Relaxed structures from a DFT study of an O vacancy near the interface of amorphous Al2O3 on amorphous In3GaZn2O8

They can include metastable forms and reference structures, such as a clean host or a free molecule. Learned potentials proposed many of the starting structures, and made any amorphous part.

A periodic cell (Al104Ga20In60O315Zn40, charge +2), relaxed in HSE06:
539
Lattice="11 11 0 -11 11 0 0 0 26.1985" pbc="T T T"
O -10.26 10.265 0.053
O -3.45 9.419 0.236
O 0.38 10.148 0.181
In -2.603 14.492 0.232
In 2.482 3.544 0.297
In -2.722 3.468 0.385
O 7.205 9.047 0.459
O -5.462 7.145 0.562
In 2.612 14.719 0.61
Zn -7.49 11.32 0.661
Zn -4.084 11.182 0.778
Zn 3.495 11.396 0.754
Zn 6.458 10.753 0.902
O -1.608 16.149 0.942
O -1.728 5.131 1.018
In 3.467 18.46 1.048
Ga -5.252 5.284 1.052
In 3.275 7.3 1.129
In -1.637 9.097 1.143
O 1.316 18.751 1.106
O 1.245 7.762 1.158
O -5.087 14.018 1.206
O 6.034 14.194 1.171
In -1.893 19.928 1.254
O 3.714 5.141 1.38
O 3.881 16.198 1.408
In 0.09 6.036 1.478
In 0.228 16.976 1.469
Zn 0.073 2.468 1.64
Zn 0.04 13.478 1.568
O -7.749 9.719 1.721
O 3.232 9.743 1.698
O -1.835 13.286 1.694
O -1.781 2.274 1.757
Zn -9.715 9.726 1.92
O -7.82 13.025 1.887
O 3.301 13.055 1.935
Zn 1.326 9.814 1.959
Ga -5.569 15.619 2.056
O 1.071 14.986 2.288
O 1.146 3.976 2.404
O -1.533 7.456 2.437
O -5.087 10.911 2.434
O -1.566 18.368 2.485
O -2.137 10.502 2.605
O 8.738 10.456 2.589
O 5.701 11.066 2.596
O -10.217 11.769 2.574
O 0.84 11.848 2.573
Zn -2.491 16.61 2.619
Zn -2.543 5.706 2.721
O -4.4 16.865 2.665
O -4.468 5.677 2.756
In -5.786 12.803 2.811
In 5.359 13.136 2.783
O 3.955 7.386 3.018
Zn 3.016 4.337 3.141
O -7.094 7.281 3.1
Zn 4.096 16.152 3.408
In -6.689 9.428 3.51
In 4.238 9.485 3.537
Ga -0.66 11.105 3.515
Ga 10.24 11.054 3.486
Ga -8.745 12.474 3.463
Ga 2.328 12.562 3.497
Zn -2.198 13.678 3.515
Zn -2.181 2.677 3.572
O 0.597 6.471 3.626
O 0.252 9.453 3.639
O -6.208 14.705 3.61
O 0.592 17.496 3.626
O 0.17 20.415 3.602
O -3.937 12.925 3.916
O 7.121 12.912 3.976
O -1.59 15.46 4.007
O -1.627 4.472 4.08
Ga -0.774 7.715 4.142
In -3.715 10.641 4.2
O -7.303 11.486 4.162
O 4.73 14.502 4.187
Ga -0.828 18.659 4.167
Zn 2.47 7.016 4.263
O -4.878 8.906 4.303
O 6.09 8.901 4.254
In 7.198 10.663 4.273
In 0.637 15.416 4.324
Zn 2.345 18.116 4.295
In 0.488 4.406 4.423
O 3.396 11.308 4.351
O -1.018 1.436 4.617
In -4.572 6.875 4.618
In 6.364 6.86 4.577
O -1.039 12.478 4.614
O 2.671 16.277 4.837
O 1.744 2.553 4.869
O 2.565 5.184 4.852
O 1.745 13.591 4.909
O -2.456 7.115 5.029
O -2.507 18.106 5.066
O 2.969 8.624 5.223
O -8.067 8.778 5.162
Zn 1.234 9.447 5.374
Zn 1.126 20.458 5.354
O -2.189 10.154 5.634
O 8.786 10.157 5.645
In -4.636 13.838 5.634
In 6.276 13.863 5.648
O -4.195 15.928 5.646
O -4.183 4.986 5.713
O -0.16 8.091 5.904
O -0.187 19.078 5.901
O -4.65 11.53 6.008
O 6.291 11.499 6.039
Zn -6.668 11.56 6.024
In -2.069 15.995 6.039
In -2.102 4.98 6.133
Zn 4.264 11.5 6.074
O -5.904 6.917 6.255
O 5.112 6.867 6.275
In 3.092 14.911 6.25
O 0.079 15.857 6.277
In 2.997 4.027 6.417
O 0.079 4.842 6.394
O -6.527 13.526 6.426
Zn 1.169 1.566 6.524
In -1.822 12.027 6.514
In 9.158 12.032 6.524
Zn 1.193 12.568 6.556
O 4.472 13.394 6.62
O -2.911 2.934 6.766
O -9.877 10.639 6.836
O -2.851 13.944 6.759
In -2.124 8.398 6.86
O 1.187 10.629 6.857
In -2.153 19.381 6.876
Zn 0.34 6.594 7.118
In 3.903 8.246 7.134
In -7.127 8.298 7.081
Zn 0.354 17.56 7.085
Zn -5.193 5.481 7.335
Zn -5.147 16.436 7.318
O -0.394 2.068 7.467
O -0.375 12.959 7.543
O -6.707 10.333 7.557
O 4.295 10.272 7.62
O -1.68 6.418 7.678
O -1.671 17.391 7.655
O 2.131 2.756 7.787
O 2.102 13.842 7.767
O 1.784 18.764 7.827
O 1.783 7.749 7.878
O -3.854 8.724 7.96
O 7.138 8.731 7.996
In -4.568 10.739 7.996
In 6.421 10.753 8.033
O 4.134 4.703 8.122
O 4.141 15.708 8.105
Ga 0.932 9.461 8.223
Ga 0.91 20.456 8.203
O -2.653 11.539 8.408
O 8.351 11.554 8.428
In -6.977 13.498 8.68
In 3.978 13.532 8.716
O -0.823 9.129 8.783
O -0.833 20.104 8.76
O -4.2 4.82 8.925
O -5.056 12.715 8.867
O 5.932 12.711 8.935
In -3.217 13.761 8.854
In 7.745 13.773 8.87
O -4.205 15.796 8.916
In 0.327 2.982 9.137
In 0.358 14.001 9.132
O 4.362 8.019 9.239
O -6.646 8.057 9.186
Zn -2.393 5.588 9.293
Zn -2.388 16.578 9.262
O -1.598 3.826 9.729
O -1.575 14.83 9.71
Zn 2.256 7.507 9.829
O -9.186 9.637 9.809
O 1.806 9.639 9.846
Zn 2.263 18.508 9.784
In -4.467 8.147 9.867
In 6.537 8.147 9.906
In -7.054 10.087 9.857
In 3.941 10.086 9.867
O -7.72 12.043 9.973
O 3.262 12.042 9.972
In 4.799 5.192 10.086
In 4.79 16.198 10.068
O -4.941 10.184 10.157
O 6.058 10.18 10.195
In -1.739 11.084 10.196
In 9.226 11.094 10.237
O -0.131 1.271 10.319
Ga -0.868 8.057 10.346
Ga -0.873 19.048 10.326
O 1.775 3.759 10.385
O -2.524 7.211 10.416
O -0.142 12.317 10.383
O 1.802 14.771 10.393
O -2.521 18.188 10.409
O 0.499 6.905 10.629
O 0.509 17.913 10.602
Zn -9.479 11.416 10.657
Zn 1.516 11.44 10.672
O -6.409 14.232 10.695
O 4.587 14.251 10.727
Zn -5.061 12.63 10.917
Zn 5.921 12.633 10.937
O -3.058 12.678 10.87
O 7.938 12.684 10.913
O 3.187 17.333 11.039
O 3.184 6.309 11.06
O -5.027 6.523 11.126
O 5.984 6.499 11.15
O -1.173 9.518 11.522
O -1.181 20.506 11.512
Ga -8.049 13.795 11.553
Ga 2.954 13.822 11.587
In 1.388 5.323 11.846
In 1.392 16.346 11.833
In -1.834 2.986 11.913
In -1.797 13.956 11.875
O -7.298 9.534 12.015
O 3.703 9.529 12.02
Zn -3.174 6.438 12.165
Zn -3.15 17.395 12.157
In -6.547 7.487 12.293
In 4.456 7.481 12.296
O -8.92 12.332 12.294
O 2.091 12.352 12.313
O -0.185 3.998 12.432
O -0.165 14.992 12.403
O -3.08 4.573 12.629
O -3.074 15.527 12.596
O -4.799 8.545 12.726
O 6.203 8.548 12.711
O -5.661 12.217 12.694
O 5.323 12.221 12.707
O 2.886 4.12 12.831
Zn -5.502 10.333 12.815
Zn 5.497 10.334 12.806
O 2.887 15.161 12.845
O -0.986 1.413 13.304
Ga -1.095 8.981 13.311
O -0.989 12.419 13.317
Ga -1.097 19.969 13.301
O -2.325 7.602 13.516
O -2.326 18.589 13.501
Ga 0.834 1.452 13.598
Ga 0.831 12.458 13.603
O 0.608 8.395 13.747
In -8.551 9.452 13.669
In 2.448 9.45 13.664
O 0.608 19.397 13.744
O 0.873 5.68 13.999
O 3.392 7.527 14.014
O 0.853 16.69 13.977
O 3.397 18.532 14.018
Al -0.062 15.23 14.124
Al -0.056 4.228 14.155
Ga -5.106 13.039 14.213
Ga 5.896 13.047 14.211
Al -3.493 4.224 14.307
O -5.327 14.882 14.253
O 5.668 14.888 14.276
Al -3.479 15.21 14.284
Zn 3.842 4.466 14.365
O 7.707 13.422 14.447
Zn 3.84 15.494 14.379
O -3.303 13.411 14.473
In -3.895 8.512 14.604
In 7.108 8.505 14.589
O -9.656 10.971 14.574
O 1.347 10.972 14.567
O 0.932 2.894 14.737
O -4.654 10.458 14.691
O 6.348 10.451 14.684
O 0.918 13.905 14.739
O 9.422 9.943 14.821
O -1.58 9.951 14.833
Al 0.74 7.093 14.949
Al 0.729 18.09 14.942
O -1.559 4.499 15.046
O -1.575 15.506 14.984
In -1.864 12.093 15.224
In 9.143 12.091 15.21
O -3.725 5.698 15.384
O -3.731 16.69 15.364
O -7.962 9.377 15.741
O 3.047 9.379 15.734
O 4.046 5.759 15.908
O -0.8 7.26 15.863
Al -7.379 7.628 15.863
Al 3.628 7.626 15.853
O -5.755 12.571 15.94
O 5.253 12.576 15.935
O 4.044 16.77 15.925
Al -2.032 16.946 15.942
O -0.814 18.25 15.856
Al -2.03 5.972 15.964
O -5.385 7.68 15.964
O 5.612 7.671 15.952
O 1.913 6.869 16.218
O 1.901 17.862 16.208
O 3.007 3.517 16.291
Al -1.24 8.967 16.302
Al -9.203 10.526 16.276
Al 1.811 10.536 16.264
Al -4.853 11.067 16.305
Al 6.151 11.067 16.295
O 2.999 14.53 16.285
Al -1.245 19.96 16.293
Al 5.764 5.841 16.398
Al -5.238 5.858 16.413
Al 1.219 2.644 16.492
Al 1.201 13.653 16.491
O -2.926 8.479 16.622
O 8.065 8.49 16.615
O -0.617 2.079 16.688
Al 2.388 5.189 16.7
O -0.628 13.08 16.701
Al 2.375 16.192 16.711
O -3.177 11.412 16.807
O 7.83 11.419 16.787
O 0.282 9.728 16.938
O -8.976 12.141 16.907
O 2.026 12.155 16.89
Al 4.542 13.883 16.944
Al -6.461 13.864 16.968
O 0.269 20.713 16.956
O 0.657 4.309 17.07
O 0.639 15.305 17.095
O -5.265 15.177 17.247
O 5.736 15.189 17.245
Al -1.215 3.595 17.409
O -5.506 9.855 17.409
O 5.495 9.855 17.4
O -2.094 5.18 17.549
Al -4.463 8.284 17.495
Al 6.528 8.277 17.474
Al -1.221 14.572 17.467
O -2.108 16.148 17.522
O 8.05 13.907 17.829
O -7.165 7.758 17.861
O 3.846 7.76 17.862
O -2.957 13.888 17.883
O -4.371 6.412 17.98
O -4.369 17.404 17.97
Al -3.723 4.478 18.116
Al -3.728 15.465 18.125
O -8.43 10.261 18.239
O 2.584 10.278 18.222
Al -6.927 9.411 18.338
Al 4.073 9.414 18.326
Al 7.925 12.251 18.334
Al -3.084 12.227 18.365
O 4.194 13.047 18.438
O 2.556 5.316 18.451
O -6.813 13.02 18.46
O 2.542 16.312 18.46
Al 0.825 9.626 18.668
Al -8.473 12.132 18.724
Al 2.538 12.152 18.698
Al 0.83 20.619 18.694
O 1.434 2.584 18.854
Al 2.699 6.977 18.942
O 1.414 13.569 18.855
Al 2.713 17.966 18.961
Al 1.117 4.388 19.077
Al 1.112 15.376 19.099
O -0.804 3.52 19.216
O 1.326 8.017 19.175
O -4.173 8.558 19.247
O 6.811 8.559 19.228
O -4.532 11.626 19.198
O 6.468 11.636 19.155
O 1.325 18.995 19.186
O -0.85 9.093 19.276
O -0.818 14.499 19.268
O -0.834 20.105 19.329
O -1.668 11.887 19.384
O 9.328 11.923 19.366
O 0.053 5.766 19.49
O 0.039 16.744 19.526
Al -0.114 1.881 19.553
O -10.249 11.216 19.591
O 0.78 11.191 19.596
Al -0.113 12.85 19.58
Al -3.778 6.834 19.692
Al -3.78 17.845 19.674
O -3.485 4.75 19.881
Al -0.327 7.455 19.932
Al 5.067 12.574 19.931
O -3.502 15.75 19.898
Al -0.334 18.446 19.94
Al -1.56 5.07 19.977
Al -5.966 12.531 19.963
Al -1.565 16.059 20.045
O -2.08 17.823 20.044
O -2.071 6.832 20.053
O -6.472 9.369 20.127
O 4.527 9.389 20.137
Al 6.383 10.025 20.237
Al -4.622 10.004 20.296
Al -1.51 10.354 20.269
Al 9.516 10.407 20.273
O -7.657 11.847 20.413
O 3.352 11.913 20.384
O 3.425 6.834 20.543
O 3.475 17.773 20.536
O 5.93 6.437 20.849
O 1.889 4.36 20.899
O -5.053 6.398 20.869
O 5.915 13.843 20.942
O 1.876 15.316 20.892
O 7.973 10.246 21.013
O -5.176 13.886 20.97
O -3.02 10.22 21.078
O 0.434 1.948 21.294
Al -6.161 7.776 21.27
Al 4.837 7.819 21.253
O 0.435 12.889 21.316
Al -4.86 15.7 21.293
Al 6.132 15.65 21.296
O -5.439 11.368 21.401
O 5.559 11.371 21.369
O -8.985 9.836 21.549
Al -7.247 10.413 21.503
Al 3.807 10.548 21.457
Al -10.063 11.232 21.483
Al 0.959 11.163 21.472
O 2.132 9.806 21.599
Al 2.987 16.493 21.635
O -1.205 4.731 21.707
Al 2.963 5.556 21.653
O 0.166 7.432 21.652
O -0.571 10.358 21.743
O 0.136 18.433 21.654
O 10.376 10.49 21.798
O -1.241 15.731 21.777
O -4.816 8.779 21.929
O 6.19 8.805 21.953
Al 1.393 3.146 22.066
Al 1.398 14.1 22.07
Al -4.558 12.704 22.224
Al 6.521 12.668 22.223
O 4.385 15.536 22.217
O 4.43 4.758 22.332
Al 1.725 8.134 22.418
Al 1.675 19.187 22.384
O -7.356 8.385 22.527
Al 0.151 5.774 22.556
Al -3.416 9.49 22.63
Al 7.58 9.615 22.595
O 8.172 13.252 22.596
Al 0.21 16.787 22.574
O 3.702 8.118 22.662
O -2.883 13.168 22.699
O -3.846 4.807 22.825
O 1.911 6.317 22.829
O -3.859 15.837 22.818
O 1.979 17.376 22.764
Al -2.266 3.959 22.876
O -8.162 13.473 22.874
Al -2.302 14.891 22.907
O 2.768 13.369 22.96
O 0.695 4.076 23.331
O -7.047 10.912 23.312
O 3.94 10.896 23.291
O 0.756 15.106 23.299
O -1.988 8.826 23.441
Al -0.52 9.956 23.439
O 0.984 11.378 23.442
Al -6.784 14.398 23.443
O 7.104 11.12 23.519
O -9.929 11.48 23.456
Al 4.154 14.317 23.485
O -2.052 19.945 23.499
Al -0.563 21.059 23.49
O -3.945 10.954 23.608
O 5.525 13.171 23.653
O -5.435 13.268 23.653
Al -8.298 11.983 23.813
O 0.692 19.817 23.849
O 0.782 8.779 23.891
Al 2.605 11.849 23.857
O -0.898 5.902 24.017
O -5.988 6.491 23.987
O -0.643 17.061 24.089
Al -4.486 5.74 24.219
Al -6.875 7.941 24.159
Al -2.666 12.158 24.204
Al 8.514 12.501 24.216
Al 4.167 8.06 24.313
Al -5.607 10.804 24.345
Al 5.438 11.03 24.255
Al -4.343 16.605 24.376
Al -1.553 18.465 24.445
O -1.707 3.417 24.512
Al -1.727 7.364 24.471
O -1.204 11.259 24.536
O -1.653 14.612 24.513
O 9.861 11.41 24.581
O 5.449 9.274 24.703
O -3.438 7.067 24.813
O -5.622 9.096 24.788
O -3.223 17.95 24.78
Al -0.08 4.187 24.899
O 5.346 6.798 24.871
Al 0.035 15.154 24.895
O -6.911 14.49 25.193
Al 0.583 0.807 25.306
Al 0.458 11.719 25.331
O 4.064 14.358 25.265
O 2.82 19.111 25.314
O 2.843 8.086 25.439
Al 6.573 8.092 25.365
O -4.316 15.255 25.424
O 2.296 11.809 25.539
O -8.573 12.167 25.502
O 7.429 12.879 25.54
O -4.454 4.602 25.573
Al -5.255 13.63 25.583
Al 5.728 13.605 25.628
Al 1.034 19.568 25.628
Al 0.962 8.489 25.669
O -3.511 12.687 25.651
O -0.796 7.882 25.849
Al -4.471 8.179 25.777
O -5.823 11.749 25.836
O 0.309 13.451 25.795
O 0.383 2.54 25.865
O 5.199 11.746 25.892
O -0.826 19.162 25.88
O 1.03 5.037 26.023
O 1.161 15.985 25.997
